Relaxed surfaces of GeFe3Ga2 (P6/mmm)

Miller indices refer to the conventional cell with roughly a = 5.0 Å, c = 4.2 Å. A slab's termination, or an adsorbate's site, needn't be the most stable one. Unless it was free, the lattice is the bulk crystal's, which may come from another functional.

A (0001) slab (9 Fe, 6 Ga and 3 Ge atoms, net moment 18.7 μB), relaxed in r2SCAN with the first 6 atoms held:
18
Lattice="4.913 0 0 -2.4565 4.2548 0 0 0 24.6748" pbc="T T F"
Ge 0 0 11.284
Fe 2.457 0 11.284
Fe -1.228 2.127 11.284
Fe 1.228 2.127 11.284
Ga 2.457 1.418 13.391
Ga 0 2.837 13.391
Ge 0 0 6.725
Fe 2.457 0 7.085
Fe -1.228 2.127 7.085
Fe 1.228 2.127 7.085
Ga 2.457 1.418 9.178
Ga 0 2.837 9.178
Ge 0 0 15.538
Fe 2.457 0 15.494
Fe -1.228 2.127 15.494
Fe 1.228 2.127 15.494
Ga 2.457 1.418 17.639
Ga 0 2.837 17.639

A (20-21) slab (18 Fe, 12 Ga and 6 Ge atoms, net moment 38 μB), relaxed in r2SCAN:
36
Lattice="4.913 0 0 2.4565 9.441 0 0 0 24.2686" pbc="T T F"
Ga 4.913 0.545 7.121
Ge 4.913 7.459 7.286
Fe 1.207 2.783 7.426
Fe 3.706 2.783 7.426
Fe 2.457 7.552 7.429
Ga 2.457 5.001 7.624
Ga 4.913 4.409 8.906
Ge 2.457 1.794 9.308
Fe 4.913 1.867 9.312
Fe 3.677 6.589 9.253
Fe 6.149 6.589 9.253
Ga 2.457 8.76 9.637
Ga 4.913 8.13 10.865
Ge 2.457 5.602 11.14
Fe 4.913 5.624 11.149
Fe 1.231 0.872 11.22
Fe 3.682 0.872 11.22
Ga 4.913 3.09 11.51
Ga 2.457 2.443 12.759
Fe 1.225 4.66 13.049
Fe 3.688 4.66 13.049
Fe 4.913 9.349 13.12
Ge 2.457 9.372 13.129
Ga 4.913 6.844 13.403
Ga 2.457 6.214 14.632
Fe 2.457 3.666 14.956
Ge 4.913 3.739 14.96
Fe 3.677 8.384 15.016
Fe 6.149 8.384 15.016
Ga 2.457 1.124 15.362
Ga 4.913 0.532 16.645
Fe 1.249 2.75 16.842
Fe 3.664 2.75 16.842
Fe 2.457 7.421 16.84
Ge 4.913 7.515 16.982
Ga 2.457 4.988 17.147

A (10-13) slab (24 Fe, 16 Ga and 8 Ge atoms, net moment 50.9 μB), relaxed in r2SCAN with the first 18 atoms held:
48
Lattice="4.913 0 0 2.4565 13.442 0 0 0 25.6999" pbc="T T F"
Fe 3.685 12.743 11.072
Fe 6.141 12.743 11.072
Ga 4.913 4.675 11.516
Fe 2.457 10.723 11.738
Ge 4.913 10.723 11.738
Ga 2.457 3.328 11.961
Fe 3.685 8.703 12.405
Fe 6.141 8.703 12.405
Ga 2.457 0.635 12.85
Ge 2.457 6.682 13.072
Fe 4.913 6.682 13.072
Ga 2.457 12.73 13.295
Fe 1.228 4.662 13.739
Fe 3.685 4.662 13.739
Ga 2.457 10.036 14.184
Fe 2.457 2.642 14.406
Ge 4.913 2.642 14.406
Ga 4.913 8.69 14.628
Fe 3.761 11.288 7.17
Fe 6.065 11.288 7.17
Ge 4.913 9.128 7.39
Fe 2.457 9.368 7.758
Fe 3.688 7.334 8.458
Fe 6.138 7.334 8.458
Ge 2.457 5.221 8.73
Ga 4.913 12.781 8.832
Fe 4.913 5.311 9.052
Ga 2.457 11.397 9.318
Fe 1.228 3.351 9.761
Fe 3.685 3.351 9.761
Ge 4.913 1.291 10.216
Ga 2.457 8.679 10.187
Fe 2.457 1.309 10.398
Ga 4.913 7.347 10.641
Fe 1.227 0.63 15.057
Fe 3.686 0.63 15.057
Ga 4.913 6.025 15.591
Fe 2.457 12.054 15.716
Ge 4.913 12.058 15.711
Ga 2.457 4.581 16.007
Fe 3.693 10.024 16.394
Fe 6.133 10.024 16.394
Ga 2.457 1.958 16.893
Fe 4.913 8.07 17.098
Ga 4.913 0.686 17.3
Ge 2.457 8.084 17.261
Ga 2.457 11.54 18.21
Ga 4.913 10.695 18.479
